Relaxed structures: P6/mmm LaGa2(0001) on P63mc AlN(11-20)

5 cells of LaGa2(0001) on 3 of AlN(11-20), with [1-100] along [1-101]; the film is strained by +4.9% and −3.8% in the plane and +0.0% along its normal. The learned potential PET-MAD placed the film on the substrate, for up to three pairs of terminations. DFT then relaxed up to 6 Å on each side of the interface, with the rest of the substrate held and the rest of the film rigid, and the same atoms of each slab alone.

The interface (72 Al, 30 Ga, 15 La and 72 N atoms), relaxed in r2SCAN+rVV10:
189
Lattice="4.9718 5.3721 0 -9.9436 5.3721 0 0 0 43.2" pbc="T T F"
N -4.349 4.478 6.66
N 0.623 4.478 6.66
N -6.837 6.269 6.659
N -1.865 6.269 6.659
N 3.107 6.269 6.659
N -4.349 9.85 6.66
Al -0.103 0.734 6.83
Al -7.559 4.64 6.827
Al -2.587 4.64 6.827
Al 2.385 4.64 6.827
Al -5.074 6.106 6.83
Al -0.103 6.106 6.83
Al -2.484 1.804 8.142
Al -4.971 3.568 8.141
Al 0.001 3.568 8.141
Al -7.456 7.176 8.142
Al -2.484 7.176 8.142
Al -4.971 8.94 8.141
N 0.591 1.79 8.18
N -1.895 3.582 8.178
N 3.077 3.582 8.178
N -4.381 7.162 8.18
N 0.591 7.162 8.18
N -1.895 8.954 8.178
N -4.394 4.468 9.735
N 0.577 4.468 9.735
N -6.881 6.277 9.735
N -1.909 6.277 9.735
N 3.063 6.277 9.735
N -4.394 9.84 9.735
Al -0.009 0.891 9.754
Al -7.466 4.482 9.753
Al -2.494 4.482 9.753
Al 2.478 4.482 9.753
Al -4.981 6.263 9.754
Al -0.009 6.263 9.754
Al -2.494 1.794 11.29
N 0.582 1.79 11.288
Al -4.98 3.579 11.289
N -1.904 3.582 11.287
Al -0.009 3.579 11.289
N 3.068 3.582 11.287
Al -7.466 7.166 11.29
N -4.39 7.162 11.288
Al -2.494 7.166 11.29
N 0.582 7.162 11.288
Al -4.98 8.951 11.289
N -1.904 8.954 11.287
Al -0.008 0.895 12.836
Al -7.466 4.477 12.836
N -4.392 4.477 12.836
Al -2.494 4.477 12.836
N 0.58 4.477 12.836
Al 2.478 4.477 12.836
N -6.878 6.267 12.836
Al -4.98 6.267 12.836
N -1.906 6.267 12.836
Al -0.008 6.267 12.836
N 3.066 6.267 12.836
N -4.392 9.849 12.836
Al -2.494 1.791 14.387
N 0.58 1.791 14.387
Al -4.98 3.581 14.387
N -1.906 3.581 14.387
Al -0.008 3.581 14.387
N 3.066 3.581 14.387
Al -7.466 7.163 14.387
N -4.392 7.163 14.387
Al -2.494 7.163 14.387
N 0.58 7.163 14.387
Al -4.98 8.954 14.387
N -1.906 8.954 14.387
Al -0.008 0.895 15.938
Al -7.466 4.477 15.938
N -4.392 4.477 15.938
Al -2.494 4.477 15.938
N 0.58 4.477 15.938
Al 2.478 4.477 15.938
N -6.878 6.267 15.938
Al -4.98 6.267 15.938
N -1.906 6.267 15.938
Al -0.008 6.267 15.938
N 3.066 6.267 15.938
N -4.392 9.849 15.938
Al -2.494 1.791 17.488
N 0.58 1.791 17.488
Al -4.98 3.581 17.488
N -1.906 3.581 17.488
Al -0.008 3.581 17.488
N 3.066 3.581 17.488
Al -7.466 7.163 17.488
N -4.392 7.163 17.488
Al -2.494 7.163 17.488
N 0.58 7.163 17.488
Al -4.98 8.954 17.488
N -1.906 8.954 17.488
Al -0.007 0.895 19.037
Al -7.468 4.48 19.039
N -4.389 4.478 19.04
Al -2.493 4.476 19.038
N 0.58 4.48 19.042
N -6.876 6.27 19.043
N -1.908 6.268 19.04
Al -0.009 6.27 19.044
N 3.067 6.266 19.036
N -4.393 9.847 19.036
Al 2.48 4.473 19.052
Al -4.979 6.27 19.055
Al -2.496 1.785 20.582
N 0.584 1.794 20.58
Al -4.988 3.583 20.584
N -1.903 3.58 20.592
Al 0 3.58 20.591
N 3.065 3.587 20.613
Al -7.461 7.167 20.596
N -4.399 7.155 20.625
Al -2.502 7.172 20.583
N 0.58 7.163 20.599
Al -4.983 8.949 20.586
N -1.907 8.958 20.585
Al -0.011 0.904 22.13
N -4.403 4.485 22.143
Al -2.518 4.498 22.123
N -1.885 6.26 22.12
N 3.078 6.252 22.13
N -4.361 9.877 22.106
Al 2.507 4.447 22.228
Al -7.443 4.48 22.158
N 0.6 4.476 22.153
N -6.89 6.267 22.16
Al -4.995 6.282 22.235
Al 0.013 6.254 22.163
Al -2.462 1.863 23.612
Al -4.971 3.48 23.627
Al -0.103 3.605 23.648
Al -2.513 7.172 23.616
Al -4.923 8.974 23.622
N 0.499 1.847 23.657
N 3.145 3.521 23.734
N -1.965 3.649 23.687
N 0.647 7.103 23.713
Al -7.564 7.182 23.663
N -1.855 8.903 23.656
N -4.349 7.179 23.764
La -2.799 4.548 25.817
La 0.021 1.241 25.905
La 0.799 5.995 25.9
La -7.108 3.915 25.989
La -5.898 7.884 26.136
Ga -2.394 2.227 28.038
Ga 1.541 3.325 27.965
Ga -1.448 6.579 28.021
Ga -5.319 5.464 28.106
Ga -4.406 9.766 28.23
Ga -4.729 2.997 28.35
Ga -0.761 4.071 28.425
Ga 3.173 5.112 28.403
Ga -7.691 6.242 28.371
Ga -3.727 7.304 28.516
La -0.1 1.596 30.433
La -3.082 4.797 30.439
La 0.878 5.915 30.423
La -6.079 8.037 30.489
La -2.067 9.139 30.462
Ga -2.414 2.291 32.69
Ga -4.743 3.031 32.689
Ga 1.564 3.365 32.69
Ga -0.766 4.105 32.689
Ga 3.212 5.179 32.689
Ga -5.397 5.514 32.69
Ga -7.726 6.254 32.689
Ga -1.419 6.589 32.69
Ga -3.749 7.328 32.689
Ga -4.402 9.812 32.69
La -0.092 1.587 34.875
La -3.075 4.81 34.875
La 0.902 5.884 34.875
La -6.059 8.033 34.875
La -2.081 9.108 34.875
Ga -2.409 2.272 36.792
Ga -4.743 3.028 36.789
Ga 1.568 3.347 36.792
Ga -0.766 4.103 36.789
Ga 3.212 5.177 36.789
Ga -5.392 5.496 36.792
Ga -7.726 6.252 36.789
Ga -1.415 6.57 36.792
Ga -3.749 7.326 36.789
Ga -4.398 9.793 36.792

The strained slab of P6/mmm LaGa2(0001) alone (30 Ga and 15 La atoms), relaxed in r2SCAN+rVV10:
45
Lattice="4.9718 5.3721 0 -9.9436 5.3721 0 0 0 24" pbc="T T F"
La -0.158 1.53 6.673
La -3.143 4.76 6.674
La 0.837 5.83 6.672
La -6.123 7.983 6.673
La -2.15 9.056 6.673
Ga -2.482 2.253 8.58
Ga 1.496 3.326 8.583
Ga -5.465 5.475 8.585
Ga -1.485 6.55 8.581
Ga -4.469 9.773 8.589
Ga -4.818 3.022 8.768
Ga -0.841 4.095 8.764
Ga 3.137 5.171 8.758
Ga -7.801 6.245 8.763
Ga -3.823 7.318 8.761
La -0.183 1.582 10.962
La -3.165 4.806 10.962
La 0.813 5.879 10.961
La -6.148 8.028 10.962
La -2.171 9.103 10.963
Ga -2.496 2.284 13.152
Ga -4.825 3.023 13.151
Ga 1.482 3.358 13.152
Ga -0.848 4.098 13.151
Ga 3.13 5.172 13.151
Ga -5.479 5.507 13.152
Ga -7.808 6.247 13.151
Ga -1.501 6.581 13.152
Ga -3.831 7.321 13.151
Ga -4.484 9.805 13.152
La -0.174 1.579 15.337
La -3.157 4.803 15.337
La 0.82 5.877 15.337
La -6.141 8.026 15.337
La -2.163 9.1 15.337
Ga -2.491 2.265 17.255
Ga -4.825 3.021 17.251
Ga 1.486 3.34 17.255
Ga -0.848 4.095 17.251
Ga 3.13 5.17 17.251
Ga -5.474 5.488 17.255
Ga -7.809 6.244 17.251
Ga -1.497 6.563 17.255
Ga -3.831 7.319 17.251
Ga -4.48 9.786 17.255

The interface (72 Al, 30 Ga, 15 La and 72 N atoms), relaxed in r2SCAN+rVV10:
189
Lattice="4.9718 5.3721 0 -9.9436 5.3721 0 0 0 43.2" pbc="T T F"
N -4.349 4.478 6.712
N 0.623 4.478 6.712
N -6.837 6.269 6.711
N -1.865 6.269 6.711
N 3.107 6.269 6.711
N -4.349 9.85 6.712
Al -0.103 0.734 6.882
Al -7.559 4.64 6.879
Al -2.587 4.64 6.879
Al 2.385 4.64 6.879
Al -5.074 6.106 6.882
Al -0.103 6.106 6.882
Al -2.484 1.804 8.194
N 0.591 1.79 8.232
Al -4.971 3.568 8.193
N -1.895 3.582 8.23
Al 0.001 3.568 8.193
N 3.077 3.582 8.23
Al -7.456 7.176 8.194
N -4.381 7.162 8.232
Al -2.484 7.176 8.194
N 0.591 7.162 8.232
Al -4.971 8.94 8.193
N -1.895 8.954 8.23
Al -0.009 0.891 9.806
Al -7.466 4.482 9.805
N -4.394 4.468 9.787
Al -2.494 4.482 9.805
N 0.577 4.468 9.787
Al 2.478 4.482 9.805
N -6.881 6.277 9.787
Al -4.981 6.263 9.806
N -1.909 6.277 9.787
Al -0.009 6.263 9.806
N 3.063 6.277 9.787
N -4.394 9.84 9.787
Al -2.494 1.794 11.342
N 0.582 1.79 11.34
Al -4.98 3.579 11.341
N -1.904 3.582 11.339
Al -0.009 3.579 11.341
N 3.068 3.582 11.339
Al -7.466 7.166 11.342
N -4.39 7.162 11.34
Al -2.494 7.166 11.342
N 0.582 7.162 11.34
Al -4.98 8.951 11.341
N -1.904 8.954 11.339
Al -0.008 0.895 12.888
Al -7.466 4.477 12.888
N -4.392 4.477 12.888
Al -2.494 4.477 12.888
N 0.58 4.477 12.888
Al 2.478 4.477 12.888
N -6.878 6.267 12.888
Al -4.98 6.267 12.888
N -1.906 6.267 12.888
Al -0.008 6.267 12.888
N 3.066 6.267 12.888
N -4.392 9.849 12.888
Al -2.494 1.791 14.439
N 0.58 1.791 14.439
Al -4.98 3.581 14.439
N -1.906 3.581 14.439
Al -0.008 3.581 14.439
N 3.066 3.581 14.439
Al -7.466 7.163 14.439
N -4.392 7.163 14.439
Al -2.494 7.163 14.439
N 0.58 7.163 14.439
Al -4.98 8.954 14.439
N -1.906 8.954 14.439
Al -0.008 0.895 15.99
Al -7.466 4.477 15.99
N -4.392 4.477 15.99
Al -2.494 4.477 15.99
N 0.58 4.477 15.99
Al 2.478 4.477 15.99
N -6.878 6.267 15.99
Al -4.98 6.267 15.99
N -1.906 6.267 15.99
Al -0.008 6.267 15.99
N 3.066 6.267 15.99
N -4.392 9.849 15.99
Al -2.494 1.791 17.54
N 0.58 1.791 17.54
Al -4.98 3.581 17.54
N -1.906 3.581 17.54
Al -0.008 3.581 17.54
N 3.066 3.581 17.54
Al -7.466 7.163 17.54
N -4.392 7.163 17.54
Al -2.494 7.163 17.54
N 0.58 7.163 17.54
Al -4.98 8.954 17.54
N -1.906 8.954 17.54
Al -0.003 0.889 19.09
Al -7.462 4.474 19.105
N -4.401 4.478 19.099
Al -2.505 4.481 19.087
N 0.584 4.481 19.079
Al 2.483 4.474 19.087
N -6.878 6.267 19.103
Al -4.982 6.271 19.101
N -1.911 6.272 19.096
Al -0.012 6.27 19.086
N 3.07 6.265 19.086
N -4.387 9.842 19.102
Al -2.499 1.799 20.626
N 0.588 1.791 20.632
N -1.911 3.586 20.626
Al -0.016 3.575 20.608
N 3.085 3.573 20.629
Al -2.501 7.164 20.65
N 0.575 7.174 20.627
Al -4.99 3.587 20.66
N -4.397 7.148 20.668
Al -7.458 7.159 20.663
Al -4.964 8.948 20.664
N -1.919 8.963 20.679
N 0.614 4.5 22.121
Al -0.015 0.904 22.185
N -4.395 4.469 22.225
Al -2.505 4.463 22.199
Al 2.49 4.495 22.152
N -1.887 6.235 22.192
Al -4.994 6.256 22.246
Al 0.005 6.265 22.172
N 3.075 6.26 22.16
N -4.38 9.873 22.234
Al -7.458 4.484 22.271
N -6.885 6.281 22.259
N -1.824 3.509 23.624
Al 0.016 3.577 23.592
Al -2.493 1.786 23.701
N 0.559 1.833 23.686
N 3.063 3.627 23.695
N 0.62 7.116 23.698
N -4.343 7.243 23.682
Al -2.499 7.174 23.657
Al -5.027 8.963 23.735
Al -4.943 3.535 23.794
Al -7.522 7.226 23.776
N -1.849 8.89 23.752
Ga 2.742 4.804 25.441
Ga 0.376 5.935 25.405
Ga -0.402 1.348 25.485
Ga -1.446 4.037 25.61
Ga -4.267 7.076 25.732
Ga -2.447 9 25.721
Ga -3.783 4.633 25.897
Ga -8.076 6.002 26.116
Ga -6.56 7.819 26.313
Ga -5.178 2.815 26.583
La -2.687 2.009 27.809
La 0.978 3.293 27.803
La -1.994 6.317 27.796
La -4.835 9.652 27.785
La -5.849 5.353 28.052
Ga -0.566 1.403 30.105
Ga -5.197 2.812 30.106
Ga -1.22 3.886 30.106
Ga -3.549 4.626 30.105
Ga 2.758 4.961 30.106
Ga 0.428 5.7 30.105
Ga -8.18 6.035 30.106
Ga -4.203 7.109 30.106
Ga -6.532 7.849 30.105
Ga -2.555 8.924 30.105
La -2.874 2.108 32.256
La 1.103 3.182 32.256
La -5.858 5.331 32.256
La -1.88 6.405 32.256
La -4.863 9.629 32.256
Ga -0.564 1.401 34.581
Ga -1.217 3.879 34.566
Ga -3.547 4.625 34.581
Ga 2.761 4.954 34.566
Ga 0.43 5.699 34.581
Ga -8.177 6.028 34.566
Ga -4.2 7.103 34.566
Ga -6.53 7.848 34.581
Ga -0.222 8.177 34.566
Ga -2.553 8.922 34.581
La -2.881 2.112 36.492
La 1.097 3.187 36.492
La -5.864 5.335 36.492
La -1.887 6.41 36.492
La -4.87 9.633 36.492

The strained slab of P6/mmm LaGa2(0001) alone (30 Ga and 15 La atoms), relaxed in r2SCAN+rVV10:
45
Lattice="4.9718 5.3721 0 -9.9436 5.3721 0 0 0 24" pbc="T T F"
Ga -0.569 1.405 6.647
Ga -1.23 3.886 6.647
Ga -3.552 4.628 6.647
Ga 2.747 4.961 6.647
Ga 0.425 5.703 6.647
Ga -8.19 6.035 6.647
Ga -4.213 7.11 6.647
Ga -6.535 7.852 6.647
Ga -0.236 8.184 6.647
Ga -2.558 8.926 6.646
La -2.888 2.109 8.557
La 1.089 3.183 8.557
La -5.872 5.332 8.557
La -1.894 6.407 8.557
La -4.877 9.63 8.557
Ga -0.574 1.404 10.872
Ga -5.205 2.813 10.873
Ga -1.228 3.888 10.873
Ga -3.557 4.627 10.872
Ga 2.75 4.962 10.873
Ga 0.42 5.702 10.872
Ga -8.188 6.036 10.873
Ga -4.211 7.111 10.873
Ga -6.54 7.851 10.872
Ga -2.563 8.925 10.872
La -2.883 2.109 13.023
La 1.095 3.184 13.023
La -5.866 5.332 13.023
La -1.888 6.407 13.023
La -4.871 9.63 13.023
Ga -0.573 1.403 15.348
Ga -1.225 3.881 15.332
Ga -3.556 4.626 15.348
Ga 2.752 4.955 15.332
Ga 0.422 5.701 15.348
Ga -8.186 6.03 15.332
Ga -4.208 7.104 15.332
Ga -6.539 7.849 15.348
Ga -0.231 8.178 15.332
Ga -2.561 8.924 15.348
La -2.889 2.114 17.259
La 1.088 3.188 17.259
La -5.872 5.337 17.259
La -1.895 6.411 17.259
La -4.878 9.634 17.259
